Relaxed structures from a DFT study of the reaction N-H* + HfCp(NMe2)3 → N-Hf(NMe2)3* + CpH (first ligand exchange) on β-Si3N4(0001) with 6.0 NH2 and 6.0 NH per nm²

They can include metastable forms and reference structures, such as a clean host or a free molecule. Learned potentials proposed many of the starting structures, and made any amorphous part.

A slab (H45N69Si45), relaxed in r2SCAN+rVV10 with the first 60 atoms held:
159
Lattice="13.1581 0 0 -6.5791 11.3953 0 0 0 30" pbc="T T F"
H 10.907 0.976 6
H 6.859 1.361 6
H 1.971 1.461 6
H 4.328 4.775 6
H 0.28 5.159 6
H 8.55 5.26 6
H -2.251 8.573 6
H 6.859 8.958 6
H 1.971 9.058 6
H 4.546 1.866 6.36
H -0.657 2.727 6.36
H 9.268 3.005 6.359
H -2.033 5.664 6.36
H 5.922 6.525 6.36
H 2.69 6.803 6.359
H 4.546 9.463 6.36
H -0.657 10.323 6.36
H -3.89 10.602 6.359
N 8.772 0 7.197
Si 10.487 0.212 7.197
Si 7.731 1.378 7.197
Si 1.52 2.207 7.197
N -0.203 2.392 7.197
N 4.609 2.426 7.197
N 8.752 2.779 7.197
N 2.193 3.798 7.197
Si 3.908 4.011 7.197
Si 1.152 5.177 7.197
Si 8.099 6.006 7.197
N -1.97 6.225 7.197
N 6.376 6.19 7.197
N 2.173 6.577 7.197
N -4.386 7.597 7.197
Si -2.672 7.809 7.197
Si 7.731 8.975 7.197
Si 1.52 9.804 7.197
N -0.203 9.989 7.197
N 4.609 10.023 7.197
N -4.406 10.375 7.197
N 4.386 0 8.649
N 10.985 1.02 8.649
N 1.97 1.372 8.649
N 6.782 1.406 8.649
Si 5.059 1.591 8.649
Si -1.152 2.42 8.649
Si 9.251 3.586 8.649
N -2.193 3.798 8.649
N 4.406 4.818 8.649
N 0.203 5.205 8.649
N 8.549 5.171 8.649
Si -1.52 5.39 8.649
Si 5.427 6.218 8.649
Si 2.672 7.384 8.649
N 4.386 7.597 8.649
N -2.173 8.617 8.649
N 1.97 8.969 8.649
N 6.782 9.003 8.649
Si 5.059 9.188 8.649
Si -1.152 10.017 8.649
Si -3.908 11.183 8.649
N 8.772 0 10.132
Si 10.493 0.2 10.102
Si 7.738 1.39 10.102
Si 1.506 2.208 10.102
N -0.219 2.392 10.095
N 4.617 2.413 10.095
N 8.759 2.792 10.095
N 2.193 3.799 10.131
Si 3.914 3.999 10.102
Si 1.159 5.189 10.102
Si 8.085 6.006 10.102
N -1.962 6.212 10.095
N 6.36 6.19 10.095
N 2.181 6.591 10.095
N -4.386 7.597 10.132
Si -2.665 7.797 10.102
Si 7.738 8.987 10.102
Si 1.506 9.805 10.102
N -0.219 9.988 10.095
N 4.617 10.01 10.095
N -4.399 10.389 10.095
N 4.386 0 11.649
N 10.99 1.003 11.556
N 1.952 1.377 11.556
N 6.795 1.419 11.556
Si 5.075 1.587 11.557
Si -1.163 2.408 11.556
Si 9.246 3.602 11.556
N -2.193 3.799 11.649
N 4.411 4.801 11.556
N 0.216 5.218 11.556
N 8.531 5.175 11.556
Si -1.504 5.385 11.556
Si 5.416 6.207 11.557
Si 2.667 7.4 11.557
N 4.386 7.597 11.649
N -2.169 8.6 11.556
N 1.952 8.973 11.557
N 6.795 9.016 11.556
Si 5.075 9.184 11.556
Si -1.163 10.005 11.556
Si -3.912 11.199 11.556
N -0.157 2.42 12.938
N 4.562 2.453 12.938
N 8.753 2.724 12.938
N 6.422 6.219 12.938
N -2.017 6.251 12.938
N 2.173 6.524 12.938
N -0.158 10.016 12.938
N 4.563 10.049 12.938
N -4.405 10.322 12.938
Si 10.476 0.227 13.019
Si 7.723 1.362 13.019
Si 1.537 2.209 13.019
Si 3.897 4.026 13.019
Si 1.144 5.161 13.019
Si 8.116 6.007 13.019
Si -2.682 7.824 13.019
Si 7.723 8.959 13.019
Si 1.537 9.806 13.02
N 8.772 0 13.184
N 2.193 3.799 13.184
N -4.386 7.597 13.184
H 4.146 1.82 13.621
H 9.509 2.681 13.62
H -0.498 3.096 13.621
H -2.433 5.618 13.621
H 2.929 6.48 13.621
H 6.082 6.896 13.62
H 4.144 9.417 13.619
H -3.648 10.277 13.62
H -0.499 10.691 13.622
N 10.916 1.129 14.427
N 6.723 1.293 14.427
N 2.098 1.377 14.427
N 4.338 4.928 14.427
N 0.143 5.091 14.427
N 8.677 5.175 14.427
N -2.242 8.725 14.428
N 6.722 8.89 14.427
N 2.097 8.975 14.428
H 1.786 0.426 14.56
H 11.896 1.332 14.563
H 6.056 2.039 14.563
H 8.364 4.224 14.56
H 5.318 5.134 14.559
H -0.523 5.838 14.562
H 1.785 8.025 14.567
H -1.262 8.927 14.564
H 6.055 9.636 14.56
H 10.481 0.809 15.281
H 7.217 1.077 15.282
H 2.033 1.912 15.282
H 3.909 4.602 15.282
H 0.639 4.878 15.281
H 8.611 5.71 15.282
H -2.676 8.403 15.281
H 7.218 8.68 15.282
H 2.046 9.513 15.281

A slab (C6H62HfN72Si45), relaxed in r2SCAN+rVV10 with the first 60 atoms held:
186
Lattice="13.1581 0 0 -6.5791 11.3953 0 0 0 30" pbc="T T F"
H 10.907 0.976 6
H 6.859 1.361 6
H 1.971 1.461 6
H 4.328 4.775 6
H 0.28 5.159 6
H 8.55 5.26 6
H -2.251 8.573 6
H 6.859 8.958 6
H 1.971 9.058 6
H 4.546 1.866 6.36
H -0.657 2.727 6.36
H 9.269 3.005 6.359
H -2.033 5.664 6.36
H 5.922 6.525 6.36
H 2.689 6.803 6.359
H 4.546 9.463 6.36
H -0.657 10.323 6.36
H -3.89 10.602 6.359
N 8.772 0 7.197
Si 10.487 0.212 7.197
Si 7.731 1.379 7.197
Si 1.52 2.207 7.197
N -0.203 2.392 7.197
N 4.609 2.426 7.197
N 8.752 2.779 7.197
N 2.193 3.798 7.197
Si 3.908 4.011 7.197
Si 1.152 5.177 7.197
Si 8.099 6.006 7.197
N -1.97 6.225 7.197
N 6.376 6.191 7.197
N 2.173 6.577 7.197
N -4.386 7.597 7.197
Si -2.672 7.809 7.197
Si 7.731 8.975 7.197
Si 1.52 9.804 7.197
N -0.203 9.989 7.197
N 4.609 10.023 7.197
N -4.406 10.375 7.197
N 4.386 0 8.649
N 10.985 1.02 8.649
N 1.97 1.372 8.649
N 6.783 1.406 8.649
Si 5.059 1.591 8.649
Si -1.152 2.42 8.649
Si 9.251 3.586 8.649
N -2.193 3.799 8.649
N 4.406 4.818 8.649
N 0.203 5.205 8.649
N 8.549 5.171 8.649
Si -1.52 5.389 8.649
Si 5.427 6.218 8.649
Si 2.672 7.384 8.649
N 4.386 7.597 8.649
N -2.173 8.617 8.649
N 1.97 8.969 8.649
N 6.782 9.003 8.649
Si 5.059 9.188 8.649
Si -1.152 10.017 8.649
Si -3.908 11.183 8.649
Si 10.491 0.197 10.098
Si 7.741 1.388 10.1
Si 1.508 2.212 10.094
N -0.217 2.388 10.09
N 4.613 2.413 10.098
N 8.756 2.795 10.095
N 2.192 3.8 10.127
Si 3.912 4.003 10.1
Si 1.158 5.192 10.106
Si 8.086 6.01 10.101
N -1.96 6.212 10.097
N 6.361 6.195 10.093
N 2.181 6.593 10.098
N -4.386 7.6 10.129
Si -2.665 7.796 10.103
Si 7.737 8.989 10.104
Si 1.507 9.803 10.102
N -0.218 9.986 10.095
N 4.619 10.009 10.095
N -4.399 10.392 10.099
N 2.193 11.393 10.123
N 10.978 1.005 11.548
N 1.967 1.383 11.55
Si 5.079 1.577 11.549
Si -1.176 2.406 11.539
N 4.407 4.811 11.546
N 6.798 1.404 11.554
Si 9.243 3.61 11.554
N -2.195 3.801 11.648
N 0.22 5.213 11.559
N 8.535 5.185 11.556
Si -1.497 5.388 11.563
Si 5.417 6.213 11.555
Si 2.663 7.399 11.566
N -2.171 8.599 11.558
N 1.953 8.976 11.558
N 6.799 9.025 11.562
Si 5.077 9.188 11.561
Si -1.161 9.999 11.555
Si -3.909 11.198 11.561
N -2.19 11.388 11.649
N 4.384 7.601 11.656
N -0.168 2.398 12.914
N 4.579 2.459 12.922
N 8.741 2.738 12.936
N 6.428 6.227 12.934
N -2 6.255 12.948
N -0.155 10.009 12.938
N 4.57 10.061 12.94
Si 10.479 0.235 13.02
Si 7.731 1.365 13.012
Si 1.523 2.242 12.976
Si 3.924 4.034 13.016
Si 1.13 5.166 13.048
Si 8.123 6.022 13.019
N 2.153 6.536 12.952
Si -2.672 7.825 13.027
Si 7.725 8.977 13.03
Si 1.541 9.804 13.024
N -4.418 10.358 12.962
N 8.77 0 13.175
N 2.218 3.805 13.161
N -4.38 7.613 13.182
H 9.5 2.686 13.616
H -0.521 3.064 13.6
H -2.406 5.626 13.641
H 2.899 6.497 13.647
H 6.082 6.898 13.62
H 4.161 9.431 13.629
H -3.666 10.307 13.649
H -0.539 10.623 13.651
H 4.696 1.922 13.771
N 10.868 1.145 14.426
N 4.363 4.898 14.428
N 8.691 5.195 14.427
N -2.235 8.729 14.44
N 6.726 8.896 14.436
N 2.105 8.988 14.434
N 6.749 1.351 14.453
N 0.28 4.937 14.503
N 1.795 1.589 14.587
H 8.395 4.241 14.569
H 5.333 5.148 14.552
H 1.807 8.038 14.597
H -1.245 8.85 14.604
H 6.056 9.636 14.588
H 1.326 0.698 14.726
H 11.804 1.422 14.684
H 6.391 2.251 14.747
H -0.488 5.567 14.698
H 2.776 1.436 14.794
H 7.216 0.916 15.238
H 10.326 0.9 15.241
H 3.952 4.498 15.269
H 8.645 5.729 15.283
H -2.689 8.391 15.278
H 7.209 8.652 15.29
H 2.106 9.53 15.286
Hf 1.085 3.675 15.998
H 0.492 6.858 16.123
H 4.713 2.208 16.455
H 3.199 1.317 16.708
N -0.335 2.391 16.746
H -1.842 3.855 16.732
H 12.377 0.32 16.876
H 10.718 2.199 16.89
N 3.002 3.423 16.854
H 0.933 0.738 17.036
C 3.76 2.2 17.017
C -1.628 2.883 17.179
H 4.734 4.601 17.238
C 0.479 6.588 17.179
C -0.079 1.072 17.277
N 0.639 5.165 17.348
H 3.184 5.437 17.448
C 3.691 4.48 17.579
H -0.47 6.946 17.615
H 1.282 7.156 17.682
H 4.029 2.041 18.073
H -1.676 2.993 18.273
H -0.178 1.047 18.374
H 3.742 4.261 18.656
C 0.604 4.832 18.758
H 0.727 3.756 18.908
H -0.349 5.132 19.221
H 1.405 5.339 19.319

A slab (C6H62HfN72Si45), relaxed in r2SCAN+rVV10 with the first 60 atoms held:
186
Lattice="13.1581 0 0 -6.5791 11.3953 0 0 0 30" pbc="T T F"
H 10.907 0.976 6
H 6.859 1.361 6
H 1.971 1.461 6
H 4.328 4.775 6
H 0.28 5.159 6
H 8.55 5.26 6
H -2.251 8.573 6
H 6.859 8.958 6
H 1.971 9.058 6
H 4.546 1.866 6.36
H -0.657 2.727 6.36
H 9.269 3.005 6.359
H -2.033 5.664 6.36
H 5.922 6.525 6.36
H 2.689 6.803 6.359
H 4.546 9.463 6.36
H -0.657 10.323 6.36
H -3.89 10.602 6.359
N 8.772 0 7.197
Si 10.487 0.212 7.197
Si 7.731 1.379 7.197
Si 1.52 2.207 7.197
N -0.203 2.392 7.197
N 4.609 2.426 7.197
N 8.752 2.779 7.197
N 2.193 3.798 7.197
Si 3.908 4.011 7.197
Si 1.152 5.177 7.197
Si 8.099 6.006 7.197
N -1.97 6.225 7.197
N 6.376 6.191 7.197
N 2.173 6.577 7.197
N -4.386 7.597 7.197
Si -2.672 7.809 7.197
Si 7.731 8.975 7.197
Si 1.52 9.804 7.197
N -0.203 9.989 7.197
N 4.609 10.023 7.197
N -4.406 10.375 7.197
N 4.386 0 8.649
N 10.985 1.02 8.649
N 1.97 1.372 8.649
N 6.783 1.406 8.649
Si 5.059 1.591 8.649
Si -1.152 2.42 8.649
Si 9.251 3.586 8.649
N -2.193 3.799 8.649
N 4.406 4.818 8.649
N 0.203 5.205 8.649
N 8.549 5.171 8.649
Si -1.52 5.389 8.649
Si 5.427 6.218 8.649
Si 2.672 7.384 8.649
N 4.386 7.597 8.649
N -2.173 8.617 8.649
N 1.97 8.969 8.649
N 6.782 9.003 8.649
Si 5.059 9.188 8.649
Si -1.152 10.017 8.649
Si -3.908 11.183 8.649
N 8.768 0.001 10.131
Si 10.488 0.206 10.101
Si 7.738 1.395 10.098
Si 1.505 2.206 10.104
N -0.22 2.391 10.097
N 4.613 2.41 10.094
N 8.76 2.794 10.094
N 2.19 3.797 10.129
Si 3.91 3.995 10.099
Si 1.156 5.187 10.104
Si 8.087 6.007 10.101
N -1.961 6.212 10.095
N 6.361 6.187 10.094
N 2.176 6.592 10.095
N -4.382 7.597 10.127
Si -2.662 7.797 10.103
Si 7.743 8.985 10.099
Si 1.506 9.807 10.096
N -0.219 9.982 10.103
N 4.611 10.011 10.093
N -4.395 10.389 10.097
N 10.961 1.023 11.546
N 6.795 1.422 11.544
N 1.97 8.981 11.548
N 6.796 8.997 11.549
Si 5.076 9.172 11.538
N 1.954 1.377 11.559
Si 5.074 1.587 11.558
Si -1.168 2.408 11.558
Si 9.249 3.604 11.555
N 4.398 4.802 11.552
N 0.213 5.22 11.557
N 8.531 5.175 11.555
Si -1.505 5.388 11.558
Si 5.413 6.196 11.552
Si 2.666 7.395 11.557
N 4.386 7.586 11.647
N -2.167 8.595 11.564
Si -1.154 9.994 11.574
Si -3.908 11.2 11.56
N -2.192 3.802 11.651
N -2.183 11.388 11.666
N -0.174 2.385 12.948
N 4.545 2.462 12.924
N 8.744 2.739 12.938
N 6.417 6.2 12.938
N -2.018 6.252 12.941
N 2.157 6.537 12.947
N 4.569 10.063 12.894
N -4.416 10.324 12.937
Si 10.502 0.248 13.03
Si 7.704 1.388 13.019
Si 1.525 2.205 13.027
Si 3.878 4.028 13.014
Si 1.128 5.167 13.029
Si 8.113 5.996 13.023
Si -2.691 7.819 13.025
Si 7.726 8.956 13.009
Si 1.562 9.826 12.997
N -0.139 9.979 12.973
N 8.768 0.023 13.195
N 2.174 3.802 13.181
N 8.762 7.587 13.176
H 4.161 1.828 13.624
H 9.472 2.709 13.649
H -2.42 5.614 13.627
H 2.906 6.475 13.636
H 6.04 6.831 13.64
H -3.668 10.282 13.628
H -0.469 10.694 13.626
H -0.536 3.013 13.664
H 4.785 9.586 13.759
N 6.688 1.31 14.382
N 2.099 1.385 14.436
N 4.317 4.93 14.428
N 0.132 5.093 14.436
N 8.671 5.178 14.437
N -2.276 8.727 14.429
H 3.041 8.674 14.396
N 6.739 8.922 14.438
N 2.128 9.107 14.511
H 1.785 0.437 14.587
N 10.791 0.871 14.572
H 6.032 2.05 14.569
H 8.346 4.239 14.616
H 5.304 5.077 14.588
H -0.53 5.838 14.595
H -1.31 8.969 14.589
H 11.724 1.179 14.817
H 1.529 8.345 14.816
H 6.366 9.796 14.786
H 7.026 0.824 15.215
H 7.179 8.435 15.207
H 2.049 1.926 15.287
H 3.862 4.607 15.271
H 0.609 4.83 15.286
H 8.686 5.731 15.281
H -2.74 8.457 15.284
Hf 2.981 11.171 15.947
H 10.631 2.806 16.095
H 0.394 9.236 16.286
H -0.911 10.439 16.298
H 4.28 7.555 16.685
N 4.123 9.67 16.764
C 0.033 10.135 16.785
N 1.018 11.199 16.763
H 2.631 8.184 16.85
H 5.811 10.899 17.026
H 6.078 1.244 17.136
C 3.668 8.35 17.145
H 6.149 9.154 17.079
C 10.58 2.544 17.151
N 10.155 1.175 17.327
C 5.421 9.933 17.352
C 7.057 0.916 17.53
H 7.733 1.769 17.507
H 11.573 2.722 17.601
H 9.89 3.25 17.646
H -0.225 9.854 17.818
H 3.722 8.208 18.236
H 5.376 9.946 18.452
H 6.889 0.634 18.58
C 10.077 0.859 18.739
H 3.157 11.227 18.891
H 11.056 0.971 19.23
H 9.378 1.524 19.269

A slab (C6H62HfN72Si45), relaxed in r2SCAN+rVV10 with the first 60 atoms held:
186
Lattice="13.1581 0 0 -6.5791 11.3953 0 0 0 30" pbc="T T F"
H 10.907 0.976 6
H 6.859 1.361 6
H 1.971 1.461 6
H 4.328 4.775 6
H 0.28 5.159 6
H 8.55 5.26 6
H -2.251 8.573 6
H 6.859 8.958 6
H 1.971 9.058 6
H 4.546 1.866 6.36
H -0.657 2.727 6.36
H 9.269 3.005 6.359
H -2.033 5.664 6.36
H 5.922 6.525 6.36
H 2.689 6.803 6.359
H 4.546 9.463 6.36
H -0.657 10.323 6.36
H -3.89 10.602 6.359
N 8.772 0 7.197
Si 10.487 0.212 7.197
Si 7.731 1.379 7.197
Si 1.52 2.207 7.197
N -0.203 2.392 7.197
N 4.609 2.426 7.197
N 8.752 2.779 7.197
N 2.193 3.798 7.197
Si 3.908 4.011 7.197
Si 1.152 5.177 7.197
Si 8.099 6.006 7.197
N -1.97 6.225 7.197
N 6.376 6.191 7.197
N 2.173 6.577 7.197
N -4.386 7.597 7.197
Si -2.672 7.809 7.197
Si 7.731 8.975 7.197
Si 1.52 9.804 7.197
N -0.203 9.989 7.197
N 4.609 10.023 7.197
N -4.406 10.375 7.197
N 4.386 0 8.649
N 10.985 1.02 8.649
N 1.97 1.372 8.649
N 6.783 1.406 8.649
Si 5.059 1.591 8.649
Si -1.152 2.42 8.649
Si 9.251 3.586 8.649
N -2.193 3.799 8.649
N 4.406 4.818 8.649
N 0.203 5.205 8.649
N 8.549 5.171 8.649
Si -1.52 5.389 8.649
Si 5.427 6.218 8.649
Si 2.672 7.384 8.649
N 4.386 7.597 8.649
N -2.173 8.617 8.649
N 1.97 8.969 8.649
N 6.782 9.003 8.649
Si 5.059 9.188 8.649
Si -1.152 10.017 8.649
Si -3.908 11.183 8.649
Si 10.491 0.197 10.098
Si 7.741 1.388 10.1
Si 1.508 2.212 10.093
N -0.217 2.389 10.09
N 4.613 2.412 10.098
N 8.756 2.795 10.095
N 2.192 3.8 10.128
Si 3.912 4.003 10.099
Si 1.158 5.192 10.107
Si 8.086 6.01 10.101
N -1.959 6.211 10.098
N 6.361 6.195 10.093
N 2.181 6.593 10.098
N -4.386 7.6 10.128
Si -2.664 7.796 10.103
Si 7.737 8.989 10.104
Si 1.507 9.803 10.102
N -0.218 9.986 10.095
N 4.619 10.009 10.095
N -4.398 10.392 10.099
N 2.193 11.393 10.123
N 10.978 1.006 11.547
N 1.967 1.382 11.549
Si 5.079 1.577 11.549
Si -1.176 2.407 11.539
N 4.407 4.811 11.546
N 6.798 1.404 11.553
Si 9.243 3.611 11.554
N -2.195 3.802 11.648
N 0.22 5.212 11.56
N 8.534 5.185 11.556
Si -1.496 5.388 11.563
Si 5.417 6.213 11.555
Si 2.662 7.4 11.566
N -2.171 8.599 11.559
N 1.953 8.976 11.558
N 6.799 9.025 11.562
Si 5.077 9.188 11.561
Si -1.16 9.998 11.556
Si -3.908 11.198 11.561
N -2.189 11.388 11.649
N 4.384 7.601 11.656
N -0.168 2.398 12.913
N 4.579 2.458 12.922
N 8.741 2.739 12.936
N 6.427 6.228 12.933
N -2 6.254 12.949
N -0.154 10.007 12.939
N 4.572 10.062 12.94
Si 10.48 0.236 13.019
Si 7.731 1.365 13.012
Si 1.523 2.241 12.975
Si 3.924 4.034 13.015
Si 1.13 5.166 13.049
Si 8.121 6.021 13.02
N 2.153 6.536 12.953
Si -2.673 7.825 13.028
Si 7.725 8.977 13.03
Si 1.543 9.804 13.024
N -4.417 10.358 12.962
N 8.771 0.001 13.174
N 2.217 3.805 13.163
N -4.381 7.613 13.182
H 9.5 2.685 13.615
H -0.522 3.062 13.601
H -2.405 5.626 13.643
H 2.898 6.5 13.648
H 6.081 6.899 13.619
H 4.163 9.432 13.629
H -3.666 10.306 13.649
H -0.539 10.62 13.652
H 4.694 1.921 13.77
N 10.867 1.146 14.425
N 4.364 4.897 14.427
N 8.686 5.194 14.429
N -2.236 8.729 14.44
N 6.726 8.897 14.436
N 2.111 8.992 14.435
N 6.749 1.35 14.452
N 0.282 4.939 14.505
H 5.334 5.147 14.55
N 1.794 1.586 14.585
H 8.394 4.237 14.564
H 1.814 8.044 14.609
H -1.247 8.85 14.607
H 6.058 9.639 14.588
H 1.323 0.695 14.722
H 11.801 1.426 14.687
H 6.391 2.25 14.748
H -0.484 5.57 14.704
H 2.775 1.43 14.793
H 7.216 0.913 15.237
H 10.32 0.907 15.238
H 3.957 4.493 15.268
H 8.624 5.724 15.287
H -2.692 8.393 15.278
H 7.208 8.652 15.29
H 2.138 9.539 15.283
Hf 1.089 3.668 15.994
H 0.515 6.855 16.133
H 4.696 2.154 16.456
H 3.169 1.288 16.719
N -0.345 2.392 16.731
H -1.83 3.879 16.713
H 12.32 0.332 16.872
H 10.705 2.233 16.874
N 3.005 3.398 16.852
H 0.887 0.709 17.013
C 3.745 2.164 17.021
C -1.631 2.904 17.162
H 4.753 4.558 17.222
C 0.502 6.58 17.188
C -0.114 1.068 17.263
N 0.661 5.156 17.351
H 3.214 5.41 17.443
C 3.711 4.448 17.571
H -0.447 6.936 17.625
H 1.305 7.146 17.695
H 4.015 2.008 18.077
H -1.678 3.018 18.256
H -0.203 1.049 18.361
H 3.768 4.229 18.647
C 0.633 4.817 18.76
H 0.752 3.74 18.905
H -0.317 5.119 19.229
H 1.438 5.319 19.319

A slab (C6H62HfN72Si45), relaxed in r2SCAN+rVV10 with the first 60 atoms held:
186
Lattice="13.1581 0 0 -6.5791 11.3953 0 0 0 30" pbc="T T F"
H 10.907 0.976 6
H 6.859 1.361 6
H 1.971 1.461 6
H 4.328 4.775 6
H 0.28 5.159 6
H 8.55 5.26 6
H -2.251 8.573 6
H 6.859 8.958 6
H 1.971 9.058 6
H 4.546 1.866 6.36
H -0.657 2.727 6.36
H 9.268 3.005 6.359
H -2.033 5.664 6.36
H 5.922 6.525 6.36
H 2.69 6.803 6.359
H 4.546 9.463 6.36
H -0.657 10.323 6.36
H -3.89 10.602 6.359
N 8.772 0 7.197
Si 10.487 0.212 7.197
Si 7.731 1.378 7.197
Si 1.52 2.207 7.197
N -0.203 2.392 7.197
N 4.609 2.426 7.197
N 8.752 2.779 7.197
N 2.193 3.798 7.197
Si 3.908 4.011 7.197
Si 1.152 5.177 7.197
Si 8.099 6.006 7.197
N -1.97 6.225 7.197
N 6.376 6.19 7.197
N 2.173 6.577 7.197
N -4.386 7.597 7.197
Si -2.672 7.809 7.197
Si 7.731 8.975 7.197
Si 1.52 9.804 7.197
N -0.203 9.989 7.197
N 4.609 10.023 7.197
N -4.406 10.375 7.197
N 4.386 0 8.649
N 10.985 1.02 8.649
N 1.97 1.372 8.649
N 6.782 1.406 8.649
Si 5.059 1.591 8.649
Si -1.152 2.42 8.649
Si 9.251 3.586 8.649
N -2.193 3.798 8.649
N 4.406 4.818 8.649
N 0.203 5.205 8.649
N 8.549 5.171 8.649
Si -1.52 5.39 8.649
Si 5.427 6.218 8.649
Si 2.672 7.384 8.649
N 4.386 7.597 8.649
N -2.173 8.617 8.649
N 1.97 8.969 8.649
N 6.782 9.003 8.649
Si 5.059 9.188 8.649
Si -1.152 10.017 8.649
Si -3.908 11.183 8.649
Si 10.491 0.197 10.098
Si 7.741 1.388 10.1
Si 1.508 2.212 10.094
N -0.217 2.389 10.09
N 4.613 2.412 10.098
N 8.756 2.795 10.095
N 2.192 3.8 10.127
Si 3.912 4.003 10.1
Si 1.157 5.193 10.107
Si 8.086 6.011 10.101
N -1.96 6.212 10.098
N 6.361 6.196 10.093
N 2.181 6.593 10.099
N -4.386 7.6 10.129
Si -2.665 7.796 10.104
Si 7.737 8.989 10.105
Si 1.507 9.803 10.103
N -0.218 9.986 10.095
N 4.618 10.009 10.096
N -4.399 10.392 10.1
N 2.193 11.393 10.124
N 10.978 1.005 11.548
N 1.967 1.383 11.55
Si 5.079 1.578 11.549
Si -1.176 2.407 11.54
N 4.408 4.811 11.545
N 6.798 1.404 11.554
Si 9.243 3.61 11.555
N -2.195 3.801 11.648
N 0.22 5.213 11.561
N 8.535 5.185 11.556
Si -1.497 5.388 11.564
Si 5.417 6.213 11.555
Si 2.662 7.399 11.567
N -2.17 8.599 11.559
N 1.952 8.976 11.558
N 6.798 9.025 11.562
Si 5.076 9.188 11.561
Si -1.161 9.999 11.556
Si -3.909 11.199 11.562
N -2.19 11.388 11.649
N 4.383 7.601 11.656
N -0.167 2.399 12.914
N 4.581 2.459 12.922
N 8.741 2.739 12.936
N 6.427 6.228 12.933
N -2.001 6.254 12.95
N -0.155 10.01 12.938
N 4.57 10.061 12.94
Si 10.479 0.236 13.02
Si 7.731 1.365 13.012
Si 1.524 2.244 12.976
Si 3.925 4.035 13.015
Si 1.131 5.165 13.05
Si 8.122 6.022 13.02
N 2.152 6.536 12.954
Si -2.672 7.825 13.028
Si 7.725 8.977 13.031
Si 1.541 9.804 13.025
N -4.418 10.359 12.963
N 8.77 0 13.175
N 2.219 3.806 13.156
N -4.381 7.614 13.182
H 9.499 2.688 13.617
H -0.519 3.066 13.6
H -2.409 5.625 13.641
H 2.898 6.498 13.648
H 6.08 6.897 13.62
H 4.162 9.431 13.63
H -3.667 10.307 13.65
H -0.539 10.624 13.651
H 4.696 1.923 13.771
N 10.869 1.145 14.425
N 4.363 4.899 14.427
N 8.689 5.195 14.428
N -2.236 8.73 14.44
N 6.726 8.896 14.437
N 2.104 8.988 14.435
N 6.749 1.35 14.453
N 0.28 4.931 14.504
N 1.795 1.594 14.589
H 8.391 4.241 14.57
H 5.333 5.146 14.554
H 1.805 8.039 14.6
H -1.246 8.852 14.605
H 6.058 9.638 14.589
H 1.329 0.701 14.728
H 11.807 1.421 14.679
H 6.39 2.249 14.748
H -0.494 5.556 14.696
H 2.777 1.444 14.797
H 7.218 0.916 15.238
H 10.333 0.895 15.243
H 3.948 4.501 15.267
H 8.638 5.73 15.284
H -2.689 8.391 15.279
H 7.209 8.652 15.29
H 2.106 9.531 15.287
Hf 1.078 3.674 16.008
H 0.452 6.854 16.126
H 4.733 2.249 16.48
H 3.225 1.338 16.695
H 12.407 0.295 16.821
N -0.323 2.374 16.767
H 10.725 2.194 16.88
N 3.003 3.441 16.853
H -1.813 3.85 16.864
H 0.959 0.72 17.001
C 3.77 2.225 17.023
C -0.057 1.038 17.25
C -1.614 2.841 17.229
H 4.722 4.637 17.237
C 0.442 6.585 17.182
N 0.619 5.163 17.353
H 3.163 5.457 17.448
C 3.68 4.506 17.578
H -0.512 6.93 17.618
H 1.237 7.162 17.686
H 4.02 2.06 18.083
H -0.159 0.974 18.345
H 11.491 2.86 18.328
H 3.733 4.286 18.655
C 0.588 4.832 18.764
H 0.733 3.76 18.918
H -0.373 5.113 19.224
H 1.376 5.359 19.324
